Relaxed structures from a DFT study of Zr in place of Hf at the 180° domain wall on (010) in polar orthorhombic (Pca21) Hf0.5Zr0.5O2

They can include metastable forms and reference structures, such as a clean host or a free molecule. Learned potentials proposed many of the starting structures, and made any amorphous part.

The defect with the wall at one place (Hf35O144Zr37), relaxed in r2SCAN+rVV10:
216
Lattice="5.0325 5.3034 0 -5.0325 5.3034 0 -0.0003 -0.0012 45.9899" pbc="T T T"
O -1.242 4.184 0.035
O 3.79 4.184 0.035
O -3.784 6.375 0.021
O 1.248 6.375 0.021
Hf 0.049 2.6 1.218
Hf 0.049 7.903 1.218
Zr -2.412 5.427 1.254
Zr 2.62 5.427 1.254
O -0.753 0.854 2.313
O 1.76 2.004 2.265
O -0.753 6.157 2.313
O 1.76 7.307 2.265
O -0.811 3.533 2.817
O -0.811 8.837 2.817
O -3.331 4.618 2.867
O 1.701 4.618 2.867
Zr -2.513 2.849 3.914
Zr 2.519 2.849 3.914
Hf 0 5.214 3.937
Hf 0 10.517 3.937
O -1.234 1.522 4.962
O -3.764 6.546 4.959
O 1.268 6.546 4.959
O -1.234 6.825 4.962
O 1.265 3.9 5.288
O -1.235 4.165 5.289
O 3.797 4.165 5.289
O 1.265 9.204 5.288
Hf 0.014 2.55 6.319
Zr -2.5 5.514 6.326
Zr 2.532 5.514 6.327
Hf 0.014 7.854 6.319
O 1.797 2.012 7.328
O 1.797 7.316 7.328
O -0.709 0.801 7.355
O -0.709 6.104 7.355
O -0.709 3.452 7.996
O -3.235 4.664 8.023
O 1.797 4.664 8.023
O -0.709 8.756 7.996
Zr -2.5 2.862 9.023
Zr 2.532 2.862 9.023
Hf 0.014 5.202 9.03
Hf 0.014 10.505 9.03
O -1.236 1.513 10.062
O -3.768 6.551 10.063
O 1.264 6.551 10.063
O -1.236 6.816 10.061
O 1.268 3.893 10.391
O -1.234 4.173 10.389
O 3.799 4.173 10.389
O 1.268 9.197 10.391
Hf -0.001 2.561 11.413
Zr -2.514 5.499 11.436
Zr 2.518 5.499 11.436
Hf -0.001 7.865 11.413
O -0.814 0.88 12.535
O 1.699 1.964 12.484
O -0.814 6.184 12.535
O 1.699 7.267 12.484
O -0.754 3.503 13.038
O -0.754 8.807 13.038
O -3.273 4.653 13.085
O 1.759 4.653 13.085
Zr -2.413 2.773 14.096
Zr 2.619 2.773 14.096
Hf 0.048 5.25 14.132
Hf 0.048 10.553 14.131
O -1.245 1.53 15.319
O 1.248 3.722 15.33
O -1.245 6.833 15.318
O 1.248 9.025 15.33
O -1.249 4.243 15.377
O 3.783 4.243 15.377
O -3.791 6.435 15.39
O 1.241 6.435 15.391
Hf -0.05 2.716 16.575
Zr -2.621 5.191 16.61
Zr 2.412 5.191 16.61
Hf -0.051 8.02 16.576
O -1.764 3.311 17.621
O -1.764 8.614 17.621
O 0.749 4.465 17.668
O 0.749 9.768 17.668
O 0.808 1.784 18.176
O -1.704 6 18.226
O 3.328 6 18.226
O 0.808 7.088 18.176
Hf 0 0.102 19.295
Hf 0 5.406 19.295
Zr -2.519 7.769 19.272
Zr 2.513 7.768 19.272
O 1.233 3.796 20.316
O -1.269 4.069 20.313
O 3.764 4.069 20.313
O 1.233 9.099 20.316
O -1.266 1.411 20.647
O -3.798 6.456 20.648
O 1.235 6.456 20.648
O -1.266 6.714 20.647
Hf -0.016 2.767 21.675
Zr -2.534 5.101 21.681
Zr 2.498 5.102 21.681
Hf -0.016 8.07 21.675
O -1.812 3.294 22.673
O 0.695 4.523 22.701
O -1.812 8.597 22.674
O 0.694 9.827 22.7
O 0.701 1.869 23.36
O -1.805 5.947 23.388
O 3.228 5.946 23.388
O 0.701 7.172 23.359
Hf -0.005 0.119 24.39
Hf -0.005 5.424 24.388
Zr -2.524 7.749 24.382
Zr 2.51 7.748 24.382
O 1.242 3.821 25.394
O -1.258 4.044 25.391
O 3.772 4.043 25.392
O 1.242 9.124 25.39
O -1.26 1.392 25.761
O -3.791 6.473 25.758
O 1.241 6.473 25.758
O -1.26 6.696 25.76
Hf -0.008 2.775 26.762
Zr -2.52 5.096 26.768
Zr 2.506 5.094 26.769
Hf -0.006 8.075 26.761
O -1.815 3.292 27.759
O 0.688 4.533 27.783
O -1.808 8.6 27.764
O 0.697 9.832 27.773
O 0.696 1.886 28.456
O -1.82 5.942 28.488
O 3.203 5.948 28.485
O 0.684 7.185 28.462
Zr -0.003 0.116 29.479
Hf -0.009 5.426 29.482
Zr -2.524 7.749 29.478
Zr 2.507 7.746 29.477
O 1.238 3.823 30.485
O -1.262 4.044 30.486
O 3.765 4.038 30.496
O 1.244 9.117 30.496
O -1.267 1.396 30.861
O -3.789 6.48 30.86
O 1.238 6.471 30.852
O -1.261 6.693 30.856
Hf -0.008 2.774 31.858
Zr -2.525 5.094 31.867
Zr 2.504 5.097 31.867
Hf -0.01 8.074 31.861
O -1.813 3.293 32.857
O 0.691 4.527 32.881
O -1.815 8.594 32.859
O 0.691 9.831 32.882
O 0.689 1.876 33.554
O -1.815 5.943 33.581
O 3.216 5.942 33.582
O 0.692 7.178 33.553
Hf -0.009 0.122 34.575
Hf -0.009 5.425 34.576
Zr -2.527 7.748 34.57
Zr 2.507 7.748 34.569
O 1.24 3.821 35.581
O -1.261 4.046 35.581
O 3.771 4.046 35.581
O 1.24 9.124 35.581
O -1.262 1.395 35.947
O -3.793 6.472 35.946
O 1.239 6.472 35.946
O -1.262 6.698 35.946
Hf -0.007 8.075 36.95
Hf -0.007 2.772 36.95
Zr -2.525 5.098 36.957
Zr 2.508 5.098 36.957
O -1.804 3.297 37.953
O 0.703 4.52 37.981
O -1.804 8.6 37.953
O 0.703 9.823 37.981
O 0.695 1.871 38.638
O 0.695 7.175 38.638
O -1.811 5.947 38.665
O 3.222 5.947 38.665
Hf -0.016 0.116 39.664
Hf -0.016 5.419 39.664
Zr -2.534 7.754 39.657
Zr 2.498 7.754 39.657
O 1.236 3.805 40.692
O -1.264 4.064 40.694
O 3.768 4.064 40.694
O 1.236 9.108 40.692
O -1.269 1.419 41.026
O -3.8 6.448 41.024
O 1.233 6.448 41.024
O -1.269 6.722 41.026
Hf 0 2.755 42.044
Hf 0 8.058 42.044
Zr -2.519 5.118 42.068
Zr 2.514 5.118 42.068
O -1.704 3.348 43.114
O -1.704 8.652 43.114
O 0.808 4.436 43.164
O 0.808 9.74 43.164
O 0.749 1.813 43.672
O -1.763 5.962 43.719
O 3.269 5.962 43.72
O 0.749 7.116 43.672
Zr 2.411 2.539 44.728
Zr 2.411 7.843 44.728
Hf -0.05 0.064 44.765
Hf -0.05 5.368 44.765
O 1.243 3.784 45.948
O 1.243 9.087 45.948
O -1.249 1.592 45.963
O -1.249 6.896 45.963

The defect with the wall at one place (Hf35O144Zr37), relaxed in r2SCAN+rVV10:
216
Lattice="5.0325 5.3034 0 -5.0325 5.3034 0 -0.0003 -0.0012 45.9899" pbc="T T T"
O -1.289 4.17 0.042
O 3.743 4.169 0.041
O -3.83 6.361 0.026
O 1.202 6.361 0.026
Hf 0.003 2.585 1.224
Hf 0.003 7.889 1.224
Zr -2.458 5.414 1.26
Zr 2.575 5.414 1.26
O 1.717 1.992 2.269
O -0.796 6.14 2.317
O 4.237 6.14 2.316
O 1.718 7.295 2.269
O -0.855 3.517 2.825
O -0.855 8.82 2.825
O -3.375 4.605 2.875
O 1.658 4.605 2.875
Zr -2.56 2.836 3.921
Zr 2.472 2.836 3.921
Hf -0.047 5.199 3.944
Hf -0.047 10.502 3.944
O -1.28 1.505 4.964
O -3.81 6.535 4.962
O 1.222 6.535 4.962
O -1.28 6.809 4.965
O 1.218 3.89 5.295
O -1.282 4.148 5.297
O 3.75 4.148 5.297
O 1.218 9.194 5.295
Hf -0.031 2.534 6.324
Zr -2.546 5.503 6.331
Zr 2.487 5.503 6.331
Hf -0.031 7.838 6.324
O 1.764 2.007 7.323
O -0.742 6.082 7.35
O 4.292 6.081 7.349
O 1.765 7.31 7.323
O -0.749 3.432 8.008
O -3.275 4.657 8.037
O 1.757 4.656 8.036
O -0.748 8.736 8.009
Zr -2.556 2.856 9.031
Zr 2.478 2.855 9.031
Hf -0.041 5.18 9.037
Hf -0.041 10.484 9.039
O -1.288 1.48 10.04
O -3.818 6.56 10.042
O 1.214 6.559 10.04
O -1.288 6.782 10.043
O 1.214 3.907 10.409
O -1.287 4.13 10.407
O 3.745 4.13 10.407
O 1.214 9.212 10.41
Hf -0.039 2.528 11.41
Zr -2.552 5.509 11.418
Zr 2.474 5.508 11.417
Hf -0.037 7.828 11.412
O 1.764 2.003 12.414
O -0.733 6.07 12.431
O 4.291 6.074 12.423
O 1.769 7.312 12.408
O -0.729 3.418 13.112
O -3.248 4.655 13.135
O 1.775 4.66 13.137
O -0.741 8.718 13.105
Zr -2.551 2.858 14.126
Zr 2.479 2.854 14.127
Hf -0.035 5.178 14.131
Zr -0.041 10.488 14.129
O -1.288 1.486 15.145
O -3.809 6.566 15.144
O 1.218 6.559 15.135
O -1.282 6.78 15.133
O 1.218 3.91 15.505
O -1.282 4.132 15.502
O 3.746 4.123 15.509
O 1.224 9.207 15.51
Hf -0.034 2.53 16.51
Zr -2.548 5.507 16.516
Zr 2.481 5.51 16.516
Hf -0.036 7.83 16.507
O -0.734 0.773 17.53
O 1.772 2.011 17.506
O -0.734 6.076 17.529
O 1.769 7.311 17.506
O -0.735 3.426 18.203
O -3.259 4.662 18.231
O 1.772 4.662 18.23
O -0.732 8.727 18.203
Zr -2.551 2.856 19.219
Zr 2.484 2.856 19.219
Hf -0.035 5.179 19.225
Hf -0.035 10.482 19.224
O -1.283 1.48 20.229
O -3.814 6.558 20.23
O 1.218 6.558 20.23
O -1.283 6.783 20.23
O 1.218 3.906 20.595
O -1.283 4.132 20.594
O 3.75 4.132 20.595
O 1.219 9.209 20.596
Hf -0.036 2.529 21.599
Zr -2.551 5.506 21.606
Zr 2.481 5.506 21.606
Hf -0.036 7.832 21.599
O 1.761 2.004 22.601
O -0.745 6.084 22.629
O 4.287 6.084 22.629
O 1.761 7.308 22.602
O -0.738 3.429 23.287
O -3.265 4.658 23.314
O 1.767 4.658 23.314
O -0.739 8.733 23.287
Zr -2.542 2.851 24.306
Zr 2.49 2.85 24.306
Hf -0.028 5.185 24.312
Hf -0.028 10.489 24.313
O -1.28 1.496 25.34
O -3.812 6.541 25.342
O 1.221 6.541 25.342
O -1.28 6.799 25.34
O 1.225 3.882 25.675
O -1.277 4.157 25.672
O 3.755 4.157 25.672
O 1.225 9.186 25.675
Hf -0.044 2.546 26.693
Zr -2.558 5.487 26.716
Zr 2.475 5.487 26.716
Hf -0.044 7.85 26.693
O 1.659 1.952 27.763
O -0.853 6.169 27.813
O 4.179 6.169 27.813
O 1.659 7.256 27.762
O -0.794 3.488 28.32
O -0.794 8.792 28.32
O -3.313 4.642 28.368
O 1.719 4.642 28.368
Zr -2.456 2.761 29.377
Zr 2.576 2.761 29.377
Hf 0.005 5.236 29.413
Hf 0.005 10.54 29.413
O -1.286 1.517 30.596
O 1.204 3.708 30.611
O -1.287 6.82 30.597
O 1.204 9.012 30.611
O -1.293 4.23 30.659
O 3.74 4.231 30.659
O -3.834 6.422 30.672
O 1.199 6.422 30.672
Hf -0.094 2.702 31.856
Zr -2.665 5.178 31.892
Zr 2.367 5.178 31.892
Hf -0.094 8.006 31.856
O -1.806 3.298 32.903
O -1.806 8.601 32.903
O 0.707 4.449 32.95
O 0.707 9.752 32.951
O 0.766 1.769 33.455
O -1.747 5.987 33.505
O 3.286 5.987 33.505
O 0.766 7.072 33.455
Hf -0.046 0.088 34.576
Hf -0.046 5.391 34.576
Zr -2.565 7.756 34.553
Zr 2.468 7.756 34.552
O 1.188 3.78 35.599
O -1.314 4.058 35.597
O 3.718 4.059 35.597
O 1.187 9.083 35.599
O -1.311 1.401 35.926
O -3.843 6.44 35.927
O 1.189 6.44 35.927
O -1.311 6.704 35.926
Hf -0.06 2.751 36.958
Zr -2.579 5.09 36.965
Zr 2.454 5.091 36.965
Hf -0.06 8.054 36.958
O -1.843 3.288 37.966
O 0.663 4.5 37.993
O -1.843 8.592 37.966
O 0.663 9.804 37.993
O 0.662 1.848 38.634
O 0.663 7.152 38.634
O -1.844 5.94 38.661
O 3.189 5.94 38.661
Hf -0.061 0.099 39.669
Hf -0.061 5.402 39.669
Zr -2.579 7.742 39.662
Zr 2.453 7.742 39.662
O 1.189 3.788 40.7
O -1.312 4.053 40.701
O 3.721 4.052 40.701
O 1.189 9.091 40.7
O -1.315 1.407 41.029
O -3.846 6.431 41.027
O 1.187 6.431 41.027
O -1.315 6.71 41.03
Hf -0.047 2.739 42.051
Zr -2.566 5.104 42.074
Zr 2.466 5.104 42.075
Hf -0.047 8.043 42.051
O -1.748 3.335 43.122
O -1.747 8.639 43.122
O 0.765 4.42 43.173
O 0.765 9.723 43.173
O 0.706 1.796 43.676
O -1.807 5.949 43.724
O 3.225 5.949 43.724
O 0.706 7.099 43.676
Zr 2.365 2.526 44.734
Zr 2.365 7.829 44.734
Hf -0.095 5.353 44.771
Hf 4.937 5.353 44.771
O -1.295 1.578 45.968
O 1.196 3.77 45.954
O -1.295 6.882 45.968
O 1.196 9.073 45.955

The defect with the wall at one place (Hf35O144Zr37), relaxed in r2SCAN+rVV10:
216
Lattice="5.0325 5.3034 0 -5.0325 5.3034 0 -0.0003 -0.0012 45.9899" pbc="T T T"
O -1.243 4.182 0.032
O 3.789 4.182 0.032
O -3.785 6.374 0.018
O 1.247 6.374 0.019
Hf 0.048 2.598 1.216
Hf 0.049 7.902 1.216
Zr -2.413 5.426 1.252
Zr 2.62 5.426 1.252
O -0.753 0.851 2.311
O 1.76 2.002 2.263
O -0.753 6.155 2.311
O 1.76 7.305 2.264
O -0.811 3.531 2.815
O -0.811 8.835 2.815
O -3.331 4.616 2.865
O 1.702 4.616 2.865
Zr -2.513 2.847 3.913
Zr 2.52 2.847 3.912
Hf 0 5.212 3.935
Hf 0 10.516 3.936
O -1.233 1.52 4.96
O -3.763 6.545 4.958
O 1.269 6.545 4.957
O -1.233 6.824 4.96
O 1.266 3.899 5.286
O -1.234 4.164 5.287
O 3.798 4.164 5.287
O 1.266 9.202 5.286
Hf 0.015 2.549 6.318
Zr -2.499 5.513 6.325
Zr 2.534 5.513 6.325
Hf 0.015 7.853 6.318
O 1.798 2.011 7.326
O 1.798 7.315 7.326
O -0.708 0.8 7.353
O -0.708 6.103 7.353
O -0.708 3.451 7.994
O -3.234 4.663 8.021
O 1.799 4.663 8.021
O -0.708 8.755 7.994
Zr -2.498 2.861 9.022
Zr 2.534 2.861 9.022
Hf 0.016 5.201 9.029
Hf 0.016 10.504 9.029
O -1.234 1.512 10.06
O -3.766 6.55 10.061
O 1.267 6.55 10.061
O -1.234 6.815 10.06
O 1.27 3.893 10.39
O -1.232 4.172 10.387
O 3.801 4.172 10.388
O 1.27 9.196 10.39
Hf 0.002 2.561 11.412
Zr -2.511 5.499 11.434
Zr 2.521 5.499 11.434
Hf 0.002 7.864 11.412
O -0.81 0.88 12.533
O 1.703 1.964 12.482
O -0.81 6.183 12.533
O 1.703 7.267 12.482
O -0.751 3.503 13.037
O -0.751 8.806 13.037
O -3.27 4.653 13.083
O 1.762 4.653 13.084
Zr -2.41 2.774 14.095
Zr 2.622 2.774 14.095
Hf -4.981 5.25 14.13
Hf 0.051 5.25 14.13
O -1.242 1.53 15.317
O 1.251 3.723 15.329
O -1.241 6.834 15.317
O 1.251 9.026 15.329
O -1.246 4.244 15.375
O 3.786 4.244 15.375
O -3.788 6.436 15.389
O 1.245 6.436 15.389
Hf -0.048 2.718 16.574
Zr -2.618 5.192 16.609
Zr 2.415 5.193 16.609
Hf -0.048 8.022 16.574
O -1.762 3.312 17.619
O -1.761 8.615 17.619
O 0.752 4.466 17.667
O 0.751 9.771 17.666
O 0.81 1.786 18.175
O -1.702 6.001 18.226
O 3.331 6.001 18.225
O 0.811 7.089 18.174
Hf 0.002 0.104 19.295
Hf 0.003 5.408 19.292
Zr -2.518 7.771 19.271
Zr 2.516 7.771 19.271
O 1.235 3.798 20.316
O -1.266 4.071 20.311
O 3.766 4.07 20.313
O 1.236 9.102 20.312
O -1.263 1.413 20.647
O -3.795 6.459 20.647
O 1.236 6.46 20.647
O -1.264 6.717 20.647
Hf -0.016 2.771 21.675
Zr -2.527 5.105 21.679
Zr 2.498 5.104 21.681
Hf -0.013 8.071 21.673
O -1.81 3.299 22.676
O 0.693 4.53 22.699
O -1.803 8.608 22.682
O 0.702 9.83 22.691
O 0.707 1.881 23.358
O -1.809 5.952 23.39
O 3.215 5.957 23.387
O 0.696 7.18 23.364
Zr -0.004 0.115 24.389
Hf -0.01 5.426 24.392
Zr -2.524 7.753 24.387
Zr 2.507 7.751 24.386
O 1.235 3.822 25.397
O -1.265 4.049 25.398
O 3.762 4.042 25.408
O 1.241 9.116 25.408
O -1.27 1.4 25.77
O -3.793 6.48 25.769
O 1.235 6.471 25.761
O -1.264 6.697 25.763
Hf -0.012 2.775 26.768
Zr -2.528 5.096 26.778
Zr 2.501 5.098 26.777
Hf -0.013 8.075 26.772
O -1.817 3.293 27.767
O 0.687 4.529 27.792
O -1.819 8.595 27.769
O 0.687 9.832 27.791
O 0.687 1.877 28.465
O -1.817 5.944 28.491
O 3.214 5.943 28.492
O 0.69 7.179 28.464
Hf -0.011 0.123 29.486
Hf -0.01 5.426 29.487
Zr -2.529 7.748 29.481
Zr 2.506 7.748 29.48
O 1.238 3.824 30.489
O -1.263 4.044 30.489
O 3.769 4.045 30.489
O 1.238 9.127 30.489
O -1.264 1.393 30.858
O -3.795 6.475 30.857
O 1.238 6.475 30.857
O -1.264 6.696 30.858
Hf -0.01 2.775 31.86
Zr -2.528 5.096 31.865
Zr 2.505 5.096 31.866
Hf -0.01 8.078 31.859
O -1.818 3.291 32.854
O 0.688 4.528 32.881
O -1.818 8.594 32.854
O 0.688 9.831 32.881
O 0.688 1.877 33.554
O -1.819 5.942 33.581
O 3.214 5.942 33.581
O 0.688 7.18 33.553
Hf -0.011 0.122 34.575
Hf -0.011 5.426 34.575
Zr -2.528 7.748 34.569
Zr 2.504 7.748 34.569
O 1.238 3.822 35.58
O -1.263 4.045 35.579
O 3.769 4.045 35.579
O 1.238 9.125 35.58
O -1.264 1.394 35.946
O -3.795 6.472 35.945
O 1.237 6.473 35.945
O -1.264 6.698 35.946
Hf -0.009 2.772 36.949
Hf -0.009 8.076 36.949
Zr -2.527 5.097 36.956
Zr 2.506 5.098 36.956
O -1.807 3.297 37.951
O 0.699 4.52 37.979
O -1.807 8.6 37.952
O 0.699 9.824 37.979
O 0.693 1.871 38.637
O 0.693 7.175 38.637
O -1.813 5.946 38.664
O 3.219 5.946 38.664
Hf -0.018 0.115 39.662
Hf -0.018 5.419 39.662
Zr -2.536 7.753 39.656
Zr 2.496 7.753 39.656
O 1.234 3.805 40.69
O -1.266 4.063 40.692
O 3.766 4.063 40.692
O 1.234 9.108 40.691
O -1.271 1.418 41.025
O -3.801 6.447 41.023
O 1.231 6.447 41.023
O -1.271 6.721 41.025
Hf -0.001 2.754 42.043
Hf -0.001 8.057 42.043
Zr -2.52 5.117 42.066
Zr 2.512 5.117 42.066
O -1.705 3.348 43.112
O -1.705 8.651 43.113
O 0.807 4.435 43.163
O 0.807 9.739 43.163
O 0.748 1.812 43.67
O -1.765 5.962 43.718
O 3.267 5.962 43.718
O 0.748 7.116 43.67
Zr 2.411 2.539 44.727
Zr 2.41 7.842 44.727
Hf -0.051 0.064 44.763
Hf -0.051 5.367 44.763
O 1.242 3.783 45.947
O 1.242 9.086 45.948
O -1.25 1.591 45.961
O -1.25 6.894 45.961

The defect with the wall at one place (Hf35O144Zr37), relaxed in r2SCAN+rVV10:
216
Lattice="5.0325 5.3034 0 -5.0325 5.3034 0 -0.0003 -0.0012 45.9899" pbc="T T T"
O -1.243 4.183 0.035
O 3.789 4.183 0.034
O -3.786 6.374 0.019
O 1.246 6.374 0.019
Hf 0.048 2.599 1.216
Hf 0.048 7.902 1.216
Zr -2.413 5.428 1.252
Zr 2.62 5.428 1.253
O -0.751 0.851 2.309
O 1.762 2.006 2.262
O -0.752 6.155 2.31
O 1.762 7.309 2.262
O -0.809 3.531 2.817
O -0.809 8.835 2.817
O -3.33 4.619 2.867
O 1.703 4.619 2.867
Zr -2.514 2.849 3.913
Zr 2.518 2.849 3.913
Hf -0.001 5.213 3.936
Hf -0.001 10.516 3.936
O -1.234 1.519 4.957
O -3.764 6.548 4.955
O 1.268 6.548 4.955
O -1.234 6.823 4.957
O 1.264 3.903 5.288
O -1.236 4.162 5.289
O 3.796 4.162 5.289
O 1.264 9.207 5.288
Hf 0.015 2.548 6.316
Zr -2.499 5.516 6.323
Zr 2.534 5.516 6.323
Hf 0.015 7.851 6.317
O -0.697 0.793 7.343
O 1.809 2.019 7.317
O -0.697 6.096 7.344
O 1.809 7.323 7.317
O -0.702 3.447 8
O -3.229 4.669 8.027
O 1.804 4.669 8.027
O -0.703 8.75 8
Zr -2.507 2.868 9.023
Zr 2.525 2.868 9.023
Hf 0.007 5.195 9.03
Hf 0.007 10.498 9.03
O -1.24 1.496 10.037
O -3.771 6.569 10.037
O 1.262 6.569 10.037
O -1.24 6.799 10.038
O 1.262 3.918 10.399
O -1.239 4.148 10.398
O 3.793 4.148 10.398
O 1.262 9.221 10.399
Hf 0.008 2.543 11.405
Zr -2.507 5.519 11.412
Zr 2.525 5.519 11.412
Hf 0.008 7.846 11.405
O -0.702 0.795 12.435
O 1.804 2.017 12.409
O -0.702 6.098 12.436
O 1.804 7.32 12.409
O -0.695 3.444 13.092
O -3.222 4.671 13.119
O 1.811 4.671 13.119
O -0.695 8.747 13.092
Zr -2.498 2.864 14.112
Zr 2.535 2.863 14.112
Hf 0.017 5.199 14.118
Hf 0.017 10.502 14.118
O -1.235 1.509 15.147
O -3.767 6.554 15.148
O 1.266 6.554 15.149
O -1.234 6.813 15.147
O 1.27 3.896 15.481
O -1.232 4.17 15.478
O 3.801 4.17 15.479
O 1.27 9.199 15.481
Hf 0.001 2.559 16.498
Zr -2.513 5.5 16.522
Zr 2.521 5.5 16.521
Hf 0.001 7.864 16.5
O -0.808 0.879 17.619
O 1.705 1.967 17.568
O -0.809 6.183 17.621
O 1.704 7.268 17.569
O -0.748 3.502 18.125
O -0.749 8.804 18.127
O -3.268 4.656 18.172
O 1.766 4.655 18.174
Zr -2.409 2.775 19.182
Zr 2.621 2.773 19.183
Hf -4.982 5.249 19.22
Hf 0.054 5.25 19.217
O -1.242 1.531 20.403
O 1.252 3.723 20.419
O -1.245 6.834 20.41
O 1.252 9.027 20.415
O -1.244 4.245 20.461
O 3.786 4.243 20.466
O -3.789 6.437 20.475
O 1.242 6.438 20.479
Hf -0.051 2.72 21.663
Zr -2.61 5.199 21.692
Zr 2.412 5.193 21.697
Hf -0.046 8.022 21.662
O -1.759 3.318 22.711
O -1.749 8.628 22.722
O 0.762 9.773 22.747
O 0.751 4.472 22.755
O 0.818 1.795 23.256
O -1.706 6.006 23.315
O 3.319 6.014 23.31
O 0.804 7.096 23.268
Zr 0 0.095 24.381
Hf -0.003 5.407 24.386
Zr -2.519 7.772 24.364
Zr 2.512 7.771 24.363
O 1.227 3.797 25.407
O -1.273 4.073 25.406
O 3.754 4.066 25.419
O 1.233 9.091 25.418
O -1.275 1.418 25.744
O -3.798 6.462 25.744
O 1.23 6.454 25.739
O -1.268 6.715 25.739
Hf -0.02 2.767 26.768
Zr -2.538 5.101 26.779
Zr 2.492 5.104 26.779
Hf -0.021 8.068 26.773
O -1.812 3.297 27.772
O 0.692 4.523 27.797
O -1.814 8.598 27.775
O 0.692 9.826 27.797
O 0.698 1.868 28.455
O -1.807 5.949 28.482
O 3.225 5.949 28.482
O 0.7 7.17 28.454
Hf -0.011 0.12 29.484
Hf -0.01 5.423 29.485
Zr -2.529 7.749 29.478
Zr 2.506 7.75 29.478
O 1.236 3.82 30.49
O -1.265 4.046 30.49
O 3.768 4.047 30.49
O 1.237 9.123 30.49
O -1.265 1.394 30.855
O -3.796 6.471 30.854
O 1.237 6.472 30.854
O -1.265 6.697 30.855
Hf -0.012 2.773 31.859
Zr -2.529 5.096 31.865
Zr 2.503 5.096 31.866
Hf -0.012 8.076 31.858
O -1.818 3.29 32.855
O 0.688 4.526 32.882
O -1.818 8.594 32.855
O 0.689 9.829 32.882
O 0.688 1.875 33.553
O -1.818 5.942 33.58
O 3.215 5.942 33.58
O 0.688 7.178 33.553
Hf -0.011 0.121 34.575
Hf -0.012 5.425 34.575
Zr -2.529 7.747 34.568
Zr 2.503 7.747 34.568
O 1.237 3.82 35.58
O -1.264 4.045 35.58
O 3.768 4.045 35.58
O 1.237 9.124 35.58
O -1.265 1.394 35.946
O -3.796 6.471 35.945
O 1.236 6.471 35.945
O -1.265 6.697 35.946
Hf -0.01 2.771 36.949
Hf -0.01 8.075 36.949
Zr -2.527 5.097 36.956
Zr 2.505 5.097 36.956
O -1.807 3.296 37.952
O 0.699 4.519 37.979
O -1.807 8.599 37.952
O 0.699 9.823 37.979
O 0.692 1.87 38.637
O 0.692 7.174 38.637
O -1.814 5.945 38.664
O 3.219 5.945 38.664
Hf -0.019 0.114 39.662
Hf -0.019 5.418 39.662
Zr -2.537 7.752 39.656
Zr 2.496 7.752 39.656
O 1.233 3.804 40.691
O -1.267 4.062 40.692
O 3.766 4.062 40.692
O 1.233 9.107 40.691
O -1.272 1.417 41.025
O -3.802 6.446 41.023
O 1.23 6.447 41.023
O -1.272 6.72 41.026
Hf -0.002 2.753 42.043
Hf -0.002 8.056 42.043
Zr -2.521 5.116 42.066
Zr 2.511 5.116 42.066
O -1.706 3.347 43.113
O -1.705 8.651 43.113
O 0.807 4.434 43.163
O 0.807 9.737 43.164
O 0.748 1.811 43.67
O -1.766 5.96 43.718
O 3.267 5.96 43.718
O 0.748 7.114 43.67
Zr 2.409 2.538 44.727
Zr 2.409 7.841 44.726
Hf -0.052 0.063 44.763
Hf -0.051 5.367 44.764
O 1.241 3.783 45.945
O 1.241 9.087 45.947
O -1.251 1.592 45.961
O -1.251 6.895 45.961
